Relaxed point defects in ZnAl4S7 (Pmn21)

Each is one defect in a periodic cell, named by the atoms that it adds and removes. Nearby atoms may have rearranged, and its site needn't be the most stable one. Unless it was free, the lattice is the bulk crystal's, which may come from another functional.

One S vacancy (Al32S55Zn8, charge +2), relaxed in r2SCAN+rVV10:
95
Lattice="0 -12.7711 0 0 -6.3855 12.1588 -14.8857 0 0" pbc="T T T"
S -0.358 -11.893 1.949
S -5.416 -8.599 2.012
S -11.418 -4.986 1.976
S -9.199 -2.208 2.001
S -5.405 -2.191 2.012
S -11.279 -11.707 2.131
S -3.811 -11.714 2.076
S -1.724 -8.5 2.144
S -9.248 -7.754 2.12
S -3.719 -5.381 2.068
S -1.773 -2.133 2.135
S -0.007 -5.23 2.193
S -13 -1.792 2.301
Al -10.91 -13.853 2.804
Al -3.589 -13.871 2.802
Al -1.981 -10.552 2.836
Al -3.576 -7.536 2.81
Al -1.941 -4.188 2.84
Al -13.335 -12.303 2.927
Al -13.2 -3.976 2.963
Zn -7.28 -1.617 3.022
Zn -7.245 -7.999 3.086
Al -10.135 -6.124 3.392
S -13.161 -11.241 4.899
S -9.421 -10.612 5.038
S -11.176 -7.338 5.012
S -10.962 -13.922 5.082
S -3.734 -13.853 5.101
S -5.702 -10.737 5.148
S -1.996 -10.707 5.093
S -3.789 -7.499 5.105
S -9.393 -4.508 5.058
S -5.682 -4.339 5.124
S -2.004 -4.342 5.098
S -7.385 -13.91 5.209
S -13.037 -4.156 5.204
S -7.438 -7.503 5.273
Al -9.186 -15.087 5.824
Al -11.113 -11.733 5.832
Al -5.512 -15.062 5.861
Al -3.88 -11.702 5.869
Al -5.583 -8.689 5.894
Al -9.362 -8.591 5.861
Al -3.884 -5.35 5.863
Al -11.268 -5.316 6.036
Zn -0.142 -11.388 6.134
Zn -0.104 -4.759 6.175
S -12.98 -8.532 8.002
S -9.367 -15.035 8.091
S -5.469 -14.92 8.114
S -1.809 -14.876 8.119
S -11.208 -11.76 8.115
S -5.454 -8.556 8.146
S -9.357 -8.436 8.121
S -3.714 -5.359 8.149
S -13.073 -14.863 8.172
S -3.694 -11.729 8.16
S -1.773 -8.495 8.161
S -0.026 -11.743 8.332
S -11.245 -5.314 8.276
S -0.031 -5.328 8.346
Al -13.048 -10.554 8.847
Al -1.919 -16.914 8.894
Al -11.235 -13.924 8.87
Al -3.602 -13.887 8.891
Al -1.881 -10.539 8.915
Al -11.263 -7.529 8.92
Al -3.58 -7.514 8.894
Al -13.097 -16.889 8.978
Zn -7.424 -14.491 9.106
Zn -7.384 -7.987 9.099
S -9.24 -10.64 11.136
S -12.98 -10.509 11.126
S -5.669 -17.051 11.153
S -12.95 -16.943 11.245
S -2.034 -16.938 11.151
S -7.401 -13.772 11.234
S -3.746 -13.825 11.186
S -11.152 -13.727 11.19
S -5.646 -10.665 11.187
S -1.972 -10.638 11.183
S -11.073 -7.375 11.216
S -3.708 -7.422 11.191
S -7.383 -7.402 11.274
S -9.216 -16.892 11.605
Al -11.097 -11.528 11.833
Al -3.874 -18.032 11.921
Al -5.582 -14.999 11.896
Al -3.852 -11.668 11.924
Al -9.216 -8.58 11.863
Al -5.532 -8.607 11.899
Al -11.071 -17.978 11.994
Zn -0.071 -17.481 12.042
Al -9.289 -14.739 12.034
Zn -0.017 -11.069 12.154

One S vacancy (Al32S55Zn8, charge +1, atomic moments summing to 0.4 μB), loosely relaxed in r2SCAN+rVV10:
95
Lattice="0 -12.7711 0 0 -6.3855 12.1588 -14.8857 0 0" pbc="T T T"
Zn -0.006 -4.685 0.001
S -0.345 -11.886 1.962
S -11.388 -5.131 1.984
S -9.209 -2.25 2.005
S -5.425 -2.188 2.024
S -11.247 -11.723 2.103
S -3.817 -11.716 2.083
S -5.524 -8.504 2.055
S -1.803 -8.508 2.122
S -9.525 -8.319 2.095
S -3.708 -5.362 2.08
S -1.793 -2.121 2.132
S -14.872 -5.215 2.197
S -12.972 -1.809 2.31
Al -10.888 -13.863 2.825
Al -3.608 -13.875 2.817
Al -1.988 -10.557 2.841
Al -3.635 -7.522 2.824
Al -1.916 -4.177 2.844
Al -13.304 -12.304 2.918
Al -13.106 -4.027 2.947
Zn -7.479 -7.914 2.986
Zn -7.309 -1.661 3.063
Al -9.765 -6.228 3.223
S -13.139 -11.184 4.866
S -11.021 -7.256 4.94
S -10.958 -13.862 5.101
S -3.733 -13.849 5.119
S -5.669 -10.726 5.135
S -1.98 -10.699 5.098
S -9.382 -10.61 5.095
S -3.773 -7.483 5.119
S -5.657 -4.312 5.131
S -1.976 -4.331 5.1
S -7.373 -13.851 5.225
S -7.422 -7.503 5.239
S -9.309 -4.337 5.153
S -12.987 -4.154 5.186
Al -11.109 -11.689 5.843
Al -9.186 -15.016 5.898
Al -5.533 -15.036 5.88
Al -3.864 -11.693 5.874
Al -5.591 -8.672 5.867
Al -9.342 -8.556 5.853
Al -3.865 -5.327 5.862
Al -11.145 -5.254 5.978
Zn -0.099 -11.333 6.125
Zn -0.049 -4.748 6.141
S -13 -8.51 7.998
S -9.367 -14.911 8.148
S -5.496 -14.89 8.14
S -1.826 -14.864 8.143
S -11.236 -11.728 8.126
S -5.477 -8.53 8.132
S -9.365 -8.444 8.121
S -13.072 -14.855 8.177
S -3.7 -11.722 8.167
S -1.794 -8.487 8.175
S -11.233 -5.31 8.243
S -3.712 -5.347 8.151
S -0.027 -11.718 8.321
S -0.024 -5.308 8.317
Al -1.908 -16.913 8.891
Al -11.26 -13.883 8.911
Al -3.622 -13.882 8.914
Al -13.053 -10.524 8.859
Al -1.887 -10.536 8.918
Al -11.266 -7.511 8.894
Al -3.607 -7.505 8.896
Al -13.07 -16.891 8.958
Zn -7.407 -7.97 9.097
Zn -7.432 -14.41 9.16
S -9.253 -10.66 11.134
S -12.974 -10.53 11.133
S -12.958 -16.983 11.231
S -5.679 -17.042 11.191
S -2.03 -16.959 11.151
S -11.16 -13.753 11.202
S -3.775 -13.823 11.207
S -5.644 -10.67 11.19
S -1.968 -10.653 11.184
S -11.108 -7.433 11.201
S -3.74 -7.42 11.196
S -9.269 -16.99 11.345
S -7.45 -13.803 11.314
S -7.404 -7.414 11.28
Al -3.88 -18.03 11.93
Al -3.851 -11.665 11.942
Al -11.095 -11.563 11.876
Al -9.237 -8.606 11.866
Al -5.559 -8.613 11.911
Al -11.076 -18.038 11.953
Zn -0.069 -17.508 12.043
Al -5.611 -14.992 11.951
Al -9.328 -14.896 12.027

One interstitial Zn atom (Al32S56Zn9, charge +2), relaxed in r2SCAN+rVV10:
97
Lattice="0 -12.7711 0 0 -6.3855 12.1588 -14.8857 0 0" pbc="T T T"
Zn 0.001 -11.177 0.037
Zn 0.001 -4.787 0.048
S -11.195 -11.715 2.099
S -3.684 -11.719 2.096
S -13.085 -8.479 2.117
S -9.387 -8.495 2.092
S -5.496 -8.495 2.089
S -1.796 -8.482 2.11
S -11.196 -5.32 2.106
S -3.684 -5.322 2.103
S -13.1 -2.103 2.102
S -9.411 -2.139 2.062
S -5.466 -2.146 2.06
S -1.779 -2.105 2.099
S -14.882 -11.725 2.222
S -14.883 -5.345 2.223
Al -11.298 -13.883 2.797
Al -3.581 -13.887 2.794
Al -13.034 -10.543 2.822
Al -1.847 -10.544 2.819
Al -11.282 -7.482 2.823
Al -3.599 -7.484 2.819
Al -13.039 -4.161 2.842
Al -1.842 -4.163 2.84
Zn -7.437 -1.682 2.942
Zn -7.441 -7.906 2.999
S -11.123 -13.825 5.115
S -3.755 -13.828 5.112
S -12.949 -10.62 5.108
S -9.382 -10.606 5.142
S -5.497 -10.606 5.139
S -1.933 -10.62 5.105
S -11.149 -7.432 5.138
S -3.729 -7.433 5.135
S -12.952 -4.264 5.11
S -1.93 -4.264 5.109
S -7.439 -13.948 5.21
S -7.439 -7.425 5.214
S -9.254 -4.299 5.17
S -5.626 -4.299 5.165
Zn -7.44 -11.657 5.426
Al -9.4 -15.051 5.94
Al -5.479 -15.053 5.939
Al -11.204 -11.732 5.947
Al -3.675 -11.735 5.945
Al -9.309 -8.464 5.927
Al -5.57 -8.466 5.924
Al -11.091 -5.264 5.896
Al -3.791 -5.266 5.892
Zn -14.884 -11.089 6.148
Zn 0.001 -4.754 6.128
S -13.064 -14.876 8.175
S -1.818 -14.879 8.17
S -9.377 -14.815 8.166
S -5.506 -14.823 8.166
S -11.209 -11.721 8.204
S -3.674 -11.725 8.202
S -13.064 -8.49 8.168
S -9.37 -8.493 8.16
S -5.51 -8.502 8.158
S -1.816 -8.493 8.163
S -11.201 -5.33 8.185
S -3.68 -5.335 8.182
S -14.883 -11.708 8.3
S -14.884 -5.333 8.296
Al -13.037 -16.931 8.933
Al -1.845 -16.932 8.93
Al -11.283 -7.49 8.93
Al -3.598 -7.496 8.925
Al -11.296 -13.892 8.972
Al -3.588 -13.896 8.968
Al -13.045 -10.526 8.955
Al -1.838 -10.528 8.951
Zn -7.441 -14.433 9.218
Zn -7.439 -7.964 9.175
S -9.245 -17.056 11.235
S -5.637 -17.058 11.234
S -12.95 -17.046 11.196
S -1.933 -17.046 11.194
S -3.75 -13.826 11.246
S -12.95 -10.66 11.207
S -9.253 -10.679 11.208
S -5.628 -10.681 11.205
S -1.933 -10.66 11.204
S -11.125 -7.435 11.217
S -3.756 -7.437 11.213
S -11.131 -13.824 11.25
S -7.44 -13.831 11.368
S -7.439 -7.445 11.351
Al -11.06 -18.036 11.949
Al -3.822 -18.039 11.946
Al -9.304 -8.625 11.942
Al -5.576 -8.627 11.94
Al -9.301 -15.005 11.977
Al -5.579 -15.006 11.975
Al -3.822 -11.651 11.964
Al -11.059 -11.65 11.967

One interstitial Zn atom (Al32S56Zn9), relaxed in r2SCAN+rVV10:
97
Lattice="0 -12.7711 0 0 -6.3855 12.1588 -14.8857 0 0" pbc="T T T"
Zn 0.001 -11.172 0.039
Zn 0.001 -4.78 0.02
S -9.358 -8.493 1.98
S -5.524 -8.494 1.981
S -11.187 -11.729 2.106
S -3.692 -11.731 2.108
S -13.069 -8.498 2.108
S -1.81 -8.498 2.108
S -11.199 -5.345 2.068
S -3.682 -5.346 2.07
S -13.072 -2.113 2.128
S -9.383 -2.131 2.068
S -5.498 -2.133 2.068
S -1.808 -2.113 2.126
S -14.883 -11.719 2.222
S -14.884 -5.34 2.192
Al -11.259 -13.901 2.843
Al -3.621 -13.903 2.842
Al -13.018 -10.556 2.83
Al -1.862 -10.556 2.83
Al -11.234 -7.518 2.775
Al -3.646 -7.519 2.775
Al -13.025 -4.184 2.829
Al -1.856 -4.183 2.829
Zn -7.441 -7.98 2.993
Zn -7.441 -1.679 3.071
S -11.095 -13.835 5.138
S -3.784 -13.837 5.138
S -12.926 -10.664 5.104
S -1.955 -10.665 5.103
S -11.105 -7.474 5.091
S -3.773 -7.474 5.091
S -12.956 -4.347 5.092
S -1.927 -4.343 5.092
S -7.44 -7.457 5.192
S -9.268 -4.298 5.167
S -5.612 -4.298 5.168
S -7.441 -13.918 5.253
S -9.183 -10.715 5.288
S -5.695 -10.715 5.29
Al -11.091 -11.706 5.92
Al -3.787 -11.708 5.921
Al -9.287 -8.568 5.891
Al -5.593 -8.567 5.891
Al -11.065 -5.306 5.876
Al -3.816 -5.307 5.878
Al -9.32 -15.043 5.994
Al -5.561 -15.043 5.995
Zn -14.883 -11.124 6.115
Zn 0.001 -4.812 6.123
Zn -7.437 -11.637 6.934
S -9.365 -8.453 8.144
S -5.518 -8.457 8.144
S -13.057 -14.89 8.171
S -1.821 -14.891 8.172
S -9.279 -14.836 8.215
S -5.604 -14.835 8.216
S -11.218 -11.743 8.186
S -3.662 -11.745 8.187
S -13.056 -8.5 8.173
S -1.827 -8.501 8.171
S -11.21 -5.346 8.168
S -3.67 -5.348 8.17
S -14.884 -11.715 8.28
S -14.883 -5.344 8.303
Zn -7.441 -13.246 8.728
Al -13.029 -16.937 8.922
Al -1.851 -16.938 8.922
Al -11.217 -13.943 8.885
Al -3.663 -13.945 8.885
Al -13.031 -10.553 8.925
Al -1.85 -10.553 8.924
Al -11.273 -7.496 8.934
Al -3.61 -7.498 8.934
Zn -7.441 -7.956 9.172
S -12.949 -17.072 11.189
S -1.933 -17.071 11.189
S -9.242 -17.05 11.197
S -5.638 -17.05 11.199
S -11.134 -13.831 11.191
S -3.746 -13.83 11.191
S -7.44 -13.743 11.168
S -12.949 -10.66 11.184
S -9.266 -10.659 11.189
S -5.614 -10.659 11.189
S -1.934 -10.658 11.184
S -11.116 -7.422 11.224
S -3.765 -7.422 11.223
S -7.44 -7.446 11.351
Al -9.229 -14.945 11.823
Al -5.651 -14.945 11.825
Al -11.056 -11.673 11.925
Al -3.824 -11.673 11.927
Al -11.033 -18.017 11.958
Al -3.848 -18.018 11.96
Al -9.302 -8.618 11.959
Al -5.578 -8.618 11.96

One interstitial Zn atom (Al32S56Zn9, charge +1, atomic moments summing to 0.5 μB), relaxed in r2SCAN+rVV10:
97
Lattice="0 -12.7711 0 0 -6.3855 12.1588 -14.8857 0 0" pbc="T T T"
Zn 0.001 -11.155 0.034
Zn -14.884 -4.757 0.037
S -9.364 -8.498 1.997
S -5.517 -8.499 1.998
S -11.191 -11.718 2.104
S -3.69 -11.718 2.105
S -13.076 -8.486 2.108
S -1.804 -8.487 2.107
S -11.19 -5.334 2.086
S -3.69 -5.334 2.086
S -13.083 -2.114 2.116
S -9.389 -2.122 2.073
S -5.491 -2.124 2.073
S -1.797 -2.115 2.115
S -14.883 -11.717 2.215
S -14.883 -5.345 2.201
Al -11.28 -13.889 2.822
Al -3.601 -13.89 2.821
Al -13.027 -10.546 2.824
Al -1.854 -10.547 2.824
Al -11.244 -7.509 2.782
Al -3.636 -7.51 2.781
Al -13.029 -4.181 2.834
Al -1.851 -4.181 2.834
Zn -7.441 -7.975 2.99
Zn -7.44 -1.609 3.01
S -11.122 -13.845 5.128
S -3.759 -13.845 5.128
S -12.934 -10.649 5.104
S -1.948 -10.647 5.104
S -11.108 -7.485 5.101
S -3.773 -7.485 5.1
S -12.953 -4.341 5.098
S -1.93 -4.337 5.097
S -7.44 -7.478 5.2
S -9.262 -4.319 5.174
S -5.619 -4.32 5.174
S -7.44 -13.949 5.251
S -9.226 -10.73 5.279
S -5.655 -10.731 5.279
Al -11.145 -11.728 5.933
Al -3.736 -11.728 5.933
Al -9.29 -8.563 5.916
Al -5.591 -8.563 5.916
Al -11.075 -5.317 5.882
Al -3.806 -5.317 5.883
Al -9.367 -15.063 5.957
Al -5.513 -15.064 5.957
Zn -14.884 -11.119 6.125
Zn 0.001 -4.811 6.121
Zn -7.442 -11.793 6.488
S -13.06 -14.891 8.159
S -1.82 -14.891 8.158
S -9.319 -14.799 8.185
S -5.564 -14.798 8.186
S -11.225 -11.729 8.198
S -3.655 -11.73 8.198
S -13.059 -8.485 8.172
S -9.366 -8.476 8.161
S -5.515 -8.477 8.162
S -1.82 -8.486 8.17
S -11.205 -5.342 8.174
S -3.674 -5.342 8.175
S -14.884 -11.708 8.291
S -14.883 -5.345 8.3
Al -13.033 -16.939 8.925
Al -1.846 -16.938 8.924
Al -11.267 -13.91 8.92
Al -3.613 -13.911 8.919
Zn -7.442 -13.597 8.857
Al -13.043 -10.53 8.94
Al -1.837 -10.53 8.94
Al -11.274 -7.493 8.939
Al -3.606 -7.494 8.937
Zn -7.441 -7.947 9.177
S -12.946 -17.049 11.191
S -9.245 -17.041 11.183
S -5.635 -17.04 11.185
S -1.937 -17.047 11.19
S -11.141 -13.816 11.209
S -3.738 -13.816 11.208
S -7.44 -13.75 11.221
S -9.262 -10.655 11.204
S -5.618 -10.654 11.204
S -12.948 -10.641 11.196
S -1.934 -10.639 11.197
S -11.117 -7.415 11.227
S -3.762 -7.415 11.225
S -7.439 -7.427 11.353
Al -9.257 -14.957 11.854
Al -5.623 -14.956 11.854
Al -11.06 -11.653 11.946
Al -3.821 -11.653 11.946
Al -11.038 -18.009 11.953
Al -3.842 -18.01 11.954
Al -9.299 -8.606 11.958
Al -5.579 -8.605 11.958

One Zn vacancy (Al32S56Zn7, charge -2), relaxed in r2SCAN+rVV10:
95
Lattice="0 -12.7711 0 0 -6.3855 12.1588 -14.8857 0 0" pbc="T T T"
Zn 0 -4.759 0.02
S -9.388 -2.092 2.048
S -5.496 -2.092 2.048
S -11.201 -11.686 2.076
S -3.684 -11.689 2.072
S -13.079 -8.481 2.101
S -9.374 -8.458 2.057
S -5.508 -8.463 2.058
S -1.804 -8.483 2.104
S -11.208 -5.344 2.085
S -3.679 -5.344 2.084
S -13.06 -2.115 2.068
S -1.826 -2.117 2.067
S -14.883 -11.785 2.223
S 0 -5.306 2.193
Al -1.75 -10.597 2.749
Al -11.283 -13.833 2.784
Al -3.601 -13.834 2.785
Al -13.133 -10.593 2.75
Al -11.291 -7.516 2.833
Al -3.593 -7.517 2.833
Al -13.021 -4.154 2.83
Al -1.865 -4.155 2.83
Zn -7.442 -1.601 3.026
Zn -7.441 -8.004 3.072
S -11.124 -13.796 5.092
S -3.762 -13.796 5.093
S -12.929 -10.612 5.071
S -1.956 -10.611 5.07
S -11.109 -7.421 5.127
S -3.775 -7.423 5.128
S -12.957 -4.292 5.09
S -9.271 -4.27 5.146
S -5.615 -4.27 5.145
S -1.929 -4.29 5.09
S -7.443 -13.835 5.209
S -9.246 -10.667 5.163
S -5.639 -10.666 5.162
S -7.442 -7.448 5.248
Al -11.089 -11.633 5.846
Al -3.795 -11.633 5.846
Al -9.313 -14.975 5.853
Al -5.573 -14.976 5.853
Al -9.304 -8.606 5.879
Al -5.581 -8.607 5.88
Al -11.077 -5.26 5.893
Al -3.809 -5.261 5.89
Zn 0 -11.135 6.018
Zn 0 -4.703 6.162
S -9.37 -14.845 8.119
S -5.514 -14.848 8.119
S -9.379 -8.479 8.14
S -5.505 -8.482 8.141
S -13.049 -14.915 8.178
S -1.838 -14.918 8.179
S -11.219 -11.731 8.151
S -3.667 -11.732 8.151
S 0 -11.705 8.216
S -13.065 -8.488 8.169
S -1.821 -8.488 8.168
S -11.223 -5.335 8.17
S -3.665 -5.337 8.167
S 0 -5.295 8.292
Al -11.28 -13.896 8.905
Al -3.606 -13.896 8.906
Al -13.04 -10.549 8.881
Al -1.846 -10.549 8.88
Al -11.275 -7.484 8.92
Al -3.611 -7.484 8.922
Al -13.037 -16.94 9.073
Al -1.851 -16.943 9.073
Zn -7.442 -8.008 9.144
Zn -7.442 -14.406 9.156
S -12.952 -10.696 11.15
S -1.933 -10.695 11.149
S -13.08 -17.171 11.244
S -1.803 -17.168 11.245
S -11.115 -13.821 11.198
S -3.77 -13.822 11.198
S -9.257 -10.671 11.229
S -5.63 -10.673 11.231
S -11.104 -7.422 11.195
S -3.784 -7.42 11.196
S -9.253 -17.07 11.251
S -5.637 -17.073 11.251
S -7.441 -13.845 11.327
S -7.443 -7.457 11.317
Al -11.165 -17.972 11.898
Al -3.721 -17.969 11.895
Al -9.304 -15.015 11.95
Al -5.58 -15.018 11.95
Al -3.821 -11.665 11.95
Al -9.313 -8.599 11.941
Al -5.574 -8.601 11.941
Al -11.064 -11.665 11.951

One Zn vacancy (Al32S56Zn7, atomic moments summing to 1.2 μB), relaxed in r2SCAN+rVV10:
95
Lattice="0 -12.7711 0 0 -6.3855 12.1588 -14.8857 0 0" pbc="T T T"
Zn 0 -4.74 0.04
S -14.884 -11.715 2
S -13.074 -8.492 2.049
S -1.808 -8.491 2.049
S -11.168 -11.716 2.078
S -3.713 -11.714 2.076
S -9.378 -8.482 2.056
S -5.506 -8.482 2.055
S -11.224 -5.337 2.091
S -3.659 -5.336 2.091
S -13.069 -2.096 2.105
S -9.379 -2.112 2.051
S -5.507 -2.108 2.05
S -1.816 -2.094 2.103
S 0 -5.311 2.213
Al -13.07 -10.594 2.722
Al -1.812 -10.592 2.722
Al -11.258 -13.872 2.819
Al -3.627 -13.87 2.818
Al -11.275 -7.506 2.83
Al -3.608 -7.505 2.828
Al -13.035 -4.148 2.862
Al -1.85 -4.145 2.861
Zn -7.441 -7.997 3.068
Zn -7.443 -1.618 3.051
S -12.97 -10.698 5.011
S -1.914 -10.693 5.011
S -11.126 -13.823 5.118
S -3.76 -13.819 5.117
S -9.264 -10.662 5.13
S -5.621 -10.661 5.128
S -11.13 -7.43 5.122
S -3.756 -7.429 5.12
S -12.967 -4.279 5.127
S -9.27 -4.287 5.147
S -5.614 -4.284 5.143
S -1.919 -4.275 5.126
S -7.444 -13.835 5.228
S -7.443 -7.44 5.24
Al -11.081 -11.65 5.833
Al -3.803 -11.647 5.832
Al -9.301 -14.996 5.865
Al -5.585 -14.993 5.863
Al -9.304 -8.606 5.866
Al -5.582 -8.605 5.866
Al -11.079 -5.266 5.89
Al -3.807 -5.264 5.885
Zn 0 -11.156 6.068
Zn 0 -4.758 6.188
S -9.38 -14.871 8.132
S -5.507 -14.869 8.13
S -11.225 -11.728 8.133
S -3.661 -11.727 8.133
S -13.063 -8.502 8.144
S -9.379 -8.497 8.13
S -5.507 -8.5 8.131
S -1.825 -8.501 8.142
S -0.001 -11.717 8.247
S -11.215 -5.347 8.182
S -3.674 -5.347 8.178
S -13.076 -14.912 8.275
S -1.814 -14.914 8.271
S -0.001 -5.344 8.347
Al -11.26 -13.879 8.913
Al -3.628 -13.878 8.912
Al -13.038 -10.551 8.895
Al -1.848 -10.55 8.895
Al -11.269 -7.511 8.903
Al -3.619 -7.51 8.902
Al -13.026 -16.974 9.046
Al -1.863 -16.977 9.042
Zn -7.444 -14.367 9.128
Zn -7.443 -7.997 9.127
S -9.288 -17.024 11.195
S -5.595 -17.018 11.192
S -11.109 -13.796 11.205
S -3.775 -13.791 11.204
S -12.957 -10.667 11.164
S -9.266 -10.65 11.212
S -1.927 -10.659 11.163
S -5.619 -10.648 11.212
S -11.128 -7.428 11.194
S -3.759 -7.426 11.193
S -13.028 -17.061 11.292
S -1.855 -17.058 11.288
S -7.444 -13.806 11.306
S -7.443 -7.431 11.303
Al -11.114 -18.023 11.929
Al -3.77 -18.019 11.927
Al -9.302 -8.59 11.945
Al -5.584 -8.588 11.944
Al -9.295 -14.965 11.953
Al -5.589 -14.961 11.952
Al -11.069 -11.635 11.954
Al -3.814 -11.63 11.954

One Zn vacancy (Al32S56Zn7, charge -1, atomic moments summing to 0.6 μB), relaxed in r2SCAN+rVV10:
95
Lattice="0 -12.7711 0 0 -6.3855 12.1588 -14.8857 0 0" pbc="T T T"
Zn 0.001 -4.755 0.032
S -9.381 -2.099 2.045
S -5.501 -2.101 2.047
S -11.182 -11.702 2.073
S -3.698 -11.704 2.071
S 0.001 -11.729 2.067
S -13.075 -8.473 2.08
S -9.374 -8.468 2.053
S -5.507 -8.474 2.055
S -1.808 -8.475 2.083
S -11.213 -5.333 2.086
S -3.669 -5.335 2.088
S -13.065 -2.103 2.09
S -1.819 -2.102 2.093
S 0.001 -5.312 2.205
Al -13.094 -10.579 2.719
Al -1.79 -10.58 2.725
Al -11.268 -13.853 2.8
Al -3.616 -13.854 2.804
Al -11.279 -7.505 2.829
Al -3.604 -7.506 2.831
Al -13.028 -4.15 2.845
Al -1.855 -4.151 2.847
Zn -7.442 -1.606 3.036
Zn -7.441 -7.998 3.068
S -12.957 -10.67 5.023
S -1.924 -10.67 5.029
S -11.124 -13.81 5.103
S -3.759 -13.81 5.107
S -9.26 -10.661 5.139
S -5.624 -10.662 5.143
S -11.116 -7.423 5.123
S -3.765 -7.424 5.125
S -12.959 -4.281 5.108
S -9.27 -4.275 5.143
S -5.61 -4.277 5.145
S -1.923 -4.279 5.109
S -7.44 -13.832 5.216
S -7.44 -7.442 5.242
Al -11.087 -11.642 5.834
Al -3.796 -11.642 5.838
Al -9.304 -14.983 5.857
Al -5.578 -14.984 5.86
Al -9.301 -8.604 5.87
Al -5.58 -8.605 5.872
Al -11.075 -5.261 5.89
Al -3.805 -5.262 5.893
Zn -14.882 -11.146 6.056
Zn 0.001 -4.709 6.181
S -9.373 -14.857 8.124
S -5.508 -14.858 8.126
S -11.221 -11.727 8.137
S -3.659 -11.733 8.141
S -9.377 -8.494 8.134
S -5.504 -8.493 8.135
S -13.053 -14.916 8.214
S -1.822 -14.918 8.221
S -14.883 -11.714 8.238
S -13.061 -8.497 8.156
S -1.824 -8.499 8.157
S -11.213 -5.34 8.176
S -3.66 -5.341 8.177
S -14.883 -5.316 8.325
Al -11.269 -13.886 8.905
Al -3.611 -13.892 8.91
Al -13.035 -10.551 8.891
Al -1.846 -10.553 8.893
Al -11.267 -7.498 8.907
Al -3.615 -7.498 8.911
Al -13.024 -16.955 9.058
Al -1.853 -16.956 9.067
Zn -7.441 -14.383 9.139
Zn -7.441 -8.007 9.136
S -9.243 -17.05 11.226
S -5.626 -17.047 11.217
S -11.109 -13.814 11.199
S -3.77 -13.809 11.203
S -12.954 -10.684 11.159
S -9.26 -10.663 11.22
S -5.623 -10.665 11.22
S -1.929 -10.677 11.162
S -11.111 -7.419 11.191
S -3.768 -7.425 11.195
S -13.016 -17.078 11.27
S -1.854 -17.089 11.278
S -7.438 -13.82 11.313
S -7.44 -7.449 11.31
Al -11.121 -17.996 11.912
Al -3.755 -18 11.911
Al -9.293 -14.989 11.948
Al -5.585 -14.989 11.95
Al -9.306 -8.598 11.939
Al -5.575 -8.6 11.941
Al -11.065 -11.654 11.95
Al -3.816 -11.65 11.953

One interstitial Al atom (Al33S56Zn8, charge +3), relaxed in r2SCAN+rVV10:
97
Lattice="0 -12.7711 0 0 -6.3855 12.1588 -14.8857 0 0" pbc="T T T"
Zn -0.05 -4.801 0.061
S -5.446 -2.246 2.028
S -3.732 -11.781 2.091
S -11.219 -11.676 2.057
S -5.509 -8.624 2.121
S -9.398 -8.507 2.061
S -1.806 -8.529 2.144
S -13.083 -8.446 2.062
S -3.715 -5.399 2.113
S -11.187 -5.299 2.101
S -9.439 -2.16 2.058
S -1.777 -2.171 2.12
S -13.128 -2.104 2.079
S -0.02 -11.734 2.177
S -14.882 -5.378 2.226
Al -11.327 -13.852 2.721
Al -3.587 -13.948 2.778
Al -1.9 -10.602 2.806
Al -13.086 -10.512 2.769
Al -3.631 -7.563 2.835
Al -11.283 -7.47 2.8
Al -13.052 -4.161 2.826
Al -1.866 -4.236 2.843
Zn -7.42 -1.614 2.75
Zn -7.448 -7.987 3.007
S -7.4 -13.999 5.048
S -11.156 -13.756 5.038
S -3.758 -13.92 5.105
S -2.103 -10.685 5.094
S -13.078 -10.537 5.064
S -11.13 -7.417 5.121
S -5.628 -4.417 5.136
S -1.938 -4.418 5.105
S -12.931 -4.277 5.095
S -9.376 -10.695 5.194
S -3.811 -7.59 5.153
S -7.471 -7.476 5.22
S -5.859 -10.856 5.514
S -9.191 -4.222 5.52
Al -5.465 -15.172 5.895
Al -9.425 -14.9 5.945
Al -11.361 -11.671 5.889
Al -3.807 -5.398 5.893
Al -3.792 -11.856 5.987
Al -5.666 -8.567 5.994
Al -9.334 -8.486 5.951
Al -11.093 -5.254 5.957
Al -7.773 -11.999 6.077
Zn -0.132 -11.045 6.131
Zn -14.862 -4.806 6.104
S -8.901 -13.525 7.797
S -12.372 -15.004 7.905
S -5.423 -15.008 8.142
S -11.384 -11.504 8.141
S -1.861 -8.567 8.144
S -1.735 -14.891 8.193
S -3.741 -11.815 8.241
S -9.397 -8.561 8.179
S -5.554 -8.47 8.214
S -13.19 -8.412 8.199
S -11.146 -5.429 8.228
S -3.626 -5.376 8.174
S -0.074 -11.733 8.274
S -14.777 -5.242 8.3
Al -1.802 -16.952 8.924
Al -12.886 -16.91 8.938
Al -11.105 -13.588 8.949
Al -11.333 -7.563 8.95
Al -3.597 -7.52 8.941
Al -3.547 -13.981 8.979
Al -1.919 -10.588 8.964
Al -13.231 -10.443 8.972
Zn -7.22 -14.256 9.205
Zn -7.494 -7.933 9.201
S -9.288 -16.998 11.099
S -5.666 -17.123 11.221
S -1.959 -17.088 11.179
S -12.952 -16.923 11.191
S -11.085 -13.752 11.186
S -13.012 -10.651 11.21
S -5.659 -10.743 11.192
S -1.987 -10.704 11.215
S -9.288 -10.646 11.166
S -3.745 -7.492 11.221
S -11.148 -7.41 11.23
S -3.759 -13.9 11.258
S -7.401 -13.851 11.38
S -7.442 -7.448 11.382
Al -3.845 -18.094 11.936
Al -11.077 -17.984 11.902
Al -9.291 -14.992 11.946
Al -5.578 -8.683 11.909
Al -9.326 -8.605 11.94
Al -5.573 -15.091 12
Al -3.862 -11.722 11.973
Al -11.087 -11.586 11.965
Zn -0.005 -17.55 12.151
